Relaxed surfaces of TaB2 (P6/mmm)

Miller indices refer to the conventional cell with roughly a = 3.1 Å, c = 3.3 Å. A slab's termination, or an adsorbate's site, needn't be the most stable one. Unless it was free, the lattice is the bulk crystal's, which may come from another functional.

A (10-11) slab (16 B and 8 Ta atoms), relaxed in PBEsol:
24
Lattice="3.0869 0 0 1.5435 4.2328 0 0 0 30.0996" pbc="T T F"
B 1.543 0.82 7.488
B 3.087 0.187 7.814
Ta 3.087 2.612 7.899
B 1.543 3.323 9.525
Ta 1.543 0.899 9.891
B 3.087 2.727 10.187
B 3.087 1.587 11.588
Ta 1.543 3.409 11.953
B 1.543 1.015 12.276
B 3.087 4.118 13.664
Ta 3.087 1.713 14.009
B 1.543 3.555 14.369
B 1.543 2.413 15.73
Ta 1.543 0.022 16.09
B 3.087 1.851 16.436
B 3.087 0.72 17.824
Ta 1.543 2.559 18.146
B 1.543 0.148 18.511
B 3.087 3.241 19.912
Ta 3.087 0.837 20.209
B 1.543 2.645 20.574
Ta 3.087 3.356 22.201
B 1.543 1.549 22.286
B 3.087 0.915 22.611

A (11-22) slab (40 B and 20 Ta atoms), relaxed in PBEsol:
60
Lattice="4.5054 0 0 0 10.6933 0 0 0 26.1425" pbc="T T F"
B 2.358 0.84 7.504
B 2.358 9.853 7.504
Ta 0.082 0 7.648
B 1.236 1.919 8.22
B 1.236 8.774 8.22
B 1.276 3.559 8.613
B 1.276 7.135 8.613
Ta 3.497 2.611 8.664
Ta 3.497 8.083 8.664
B 0.14 4.47 9.541
B 0.14 6.223 9.541
B 0.195 0.89 9.725
Ta 2.404 5.347 9.703
B 0.195 9.804 9.725
Ta 2.435 0 9.77
B 3.602 1.792 10.808
B 3.623 3.578 10.818
B 3.623 7.115 10.818
B 3.602 8.901 10.808
Ta 1.351 2.677 10.855
Ta 1.351 8.016 10.855
Ta 0.29 0 11.949
B 2.538 4.462 11.932
Ta 0.287 5.347 11.934
B 2.538 6.231 11.932
B 2.543 0.896 11.96
B 2.543 9.797 11.96
B 1.471 1.788 13.071
Ta 3.723 2.67 13.071
B 1.471 3.568 13.071
B 1.471 7.125 13.071
Ta 3.723 8.023 13.071
B 1.471 8.905 13.071
Ta 2.651 0 14.194
B 0.399 0.896 14.183
B 0.404 4.462 14.21
Ta 2.654 5.347 14.208
B 0.404 6.231 14.21
B 0.399 9.797 14.183
B 3.845 1.792 15.335
Ta 1.59 2.677 15.287
B 3.824 3.578 15.324
B 3.824 7.115 15.324
Ta 1.59 8.016 15.287
B 3.845 8.901 15.335
Ta 0.506 0 16.373
B 2.746 0.89 16.418
Ta 0.537 5.347 16.439
B 2.746 9.804 16.418
B 2.801 4.47 16.602
B 2.801 6.223 16.602
Ta 3.949 2.611 17.479
B 1.665 3.559 17.529
B 1.665 7.135 17.529
Ta 3.949 8.083 17.479
B 1.705 1.919 17.923
B 1.705 8.774 17.923
Ta 2.859 0 18.495
B 0.584 0.84 18.638
B 0.584 9.853 18.638
